Relaxed point defects in Bi25VO40 (C2)

Each is one defect in a periodic cell, named by the atoms that it adds and removes. Nearby atoms may have rearranged, and its site needn't be the most stable one. Unless it was free, the lattice is the bulk crystal's, which may come from another functional.

Bi in place of one O atom (Bi26O39V, charge +4, atomic moments summing to 0.8 μB), loosely relaxed in r2SCAN:
66
Lattice="7.2956 -5.1398 0.0054 7.2956 5.1398 0.0054 0.0031 0 14.5606" pbc="T T T"
O 10.101 -3.014 0.013
O 12.715 -0.934 0.146
O 9.863 -0.032 0.79
Bi 3.88 0.546 1.191
Bi 8.679 -1.872 1.26
O 7.187 -3.888 1.612
Bi 8.042 1.548 1.734
O 5.546 1.58 1.93
O 5.508 -1.282 2.082
Bi 4.942 -3.295 2.283
O 9.986 2.546 2.342
O 9.982 -2.539 2.79
Bi 5.111 3.481 2.768
O 7.304 3.197 2.995
O 8.16 -0.027 3.161
Bi 1.055 -0.142 3.749
Bi 6.199 -0.425 3.964
O 7.302 -2.199 4.482
O 4.591 -2.58 4.624
O 13.721 0.036 4.593
O 4.64 2.532 4.68
Bi 9.48 -1.839 4.844
Bi 9.803 1.842 5.009
O 9.078 3.774 5.437
O 9.177 -3.787 5.608
Bi 6.067 -3.4 5.927
O 7.478 1.047 5.925
Bi 3.662 0.281 6.241
Bi 5.772 3.3 6.287
O 11.754 -0.108 6.425
O 5.971 -1.007 7.114
O 10.266 2.04 7.136
V 7.371 -0.001 7.291
O 8.792 -0.988 7.369
O 4.341 2.028 7.377
O 2.773 -0.118 8.115
Bi 8.758 3.299 8.083
Bi 10.932 0.267 8.339
Bi 8.509 -3.315 8.68
O 7.248 0.948 8.731
O 5.437 -3.727 8.93
O 5.449 3.835 9.108
Bi 5.167 -1.758 9.601
Bi 4.801 1.902 9.571
O 9.849 2.449 9.732
O 0.803 0.082 9.943
O 10.019 -2.616 9.969
O 7.305 -1.962 10.082
Bi 8.347 -0.185 10.785
Bi 13.493 -0.111 10.836
O 7.231 3.196 11.549
Bi 9.406 3.509 11.478
O 4.661 -2.263 11.66
O 6.511 0.176 11.755
O 4.52 2.624 11.989
Bi 9.75 -3.249 12.353
O 9.008 -1.298 12.596
O 9.394 1.773 12.798
O 7.148 -3.899 12.909
Bi 6.162 1.862 13.095
Bi 6.027 -1.792 13.181
Bi 10.97 -0.061 13.577
O 4.82 0.141 13.895
O 4.572 -3.152 14.517
Bi 9.98 3.001 14.55
Bi 7.318 5.08 14.55

Bi in place of one V atom (Bi26O40, charge -2), loosely relaxed in r2SCAN:
66
Lattice="7.2956 -5.1398 0.0054 7.2956 5.1398 0.0054 0.0031 0 14.5606" pbc="T T T"
Bi 7.291 5.069 0.009
O 12.607 -1.223 0.051
O 9.994 -0.014 0.818
Bi 3.601 0.109 1.017
Bi 8.632 -1.871 1.214
Bi 8.535 1.851 1.326
O 7.318 -3.804 1.732
O 5.407 1.404 1.808
O 5.515 -1.341 1.935
Bi 4.904 -3.297 2.252
Bi 5.023 3.359 2.395
O 7.302 3.394 2.547
O 10.053 2.519 2.6
O 8.09 0.164 2.728
O 9.899 -2.487 2.76
Bi 1.047 -0.074 3.591
Bi 6.238 -0.027 3.67
O 13.788 0.133 4.539
O 4.695 2.639 4.549
O 4.543 -2.59 4.663
O 7.309 -1.811 4.686
Bi 9.547 -1.779 4.914
Bi 9.668 1.83 5.001
O 9.054 3.795 5.315
O 7.33 1.33 5.39
O 9.266 -3.736 5.542
Bi 6.07 -3.227 5.936
Bi 5.964 3.31 6.051
Bi 3.694 0.119 6.25
O 11.847 -0.097 6.476
O 5.48 -1.285 7.286
O 9.11 -1.25 7.298
Bi 7.281 0.069 7.282
O 4.767 1.819 7.284
O 9.868 1.844 7.268
O 2.75 -0.079 8.097
Bi 10.889 0.129 8.316
Bi 8.643 3.301 8.514
Bi 8.499 -3.227 8.637
O 5.351 -3.753 9.038
O 7.304 1.356 9.157
O 5.526 3.782 9.258
Bi 4.916 1.821 9.558
Bi 5.043 -1.798 9.659
O 10.057 -2.611 9.879
O 7.293 -1.787 9.898
O 0.798 0.137 10.028
O 9.914 2.635 10.026
Bi 8.357 -0.005 10.898
Bi 13.54 -0.09 10.976
O 4.704 -2.481 11.815
O 6.498 0.179 11.83
O 4.533 2.536 11.955
O 7.297 3.37 12.027
Bi 9.567 3.373 12.185
Bi 9.678 -3.285 12.312
O 9.062 -1.33 12.642
O 7.29 -3.831 12.824
O 9.205 1.415 12.764
Bi 6.037 1.847 13.235
Bi 5.977 -1.874 13.353
Bi 10.989 0.109 13.551
O 4.6 -0.03 13.749
O 1.993 -1.238 14.539
O 4.685 -3.258 14.55
O 9.936 -3.248 14.562
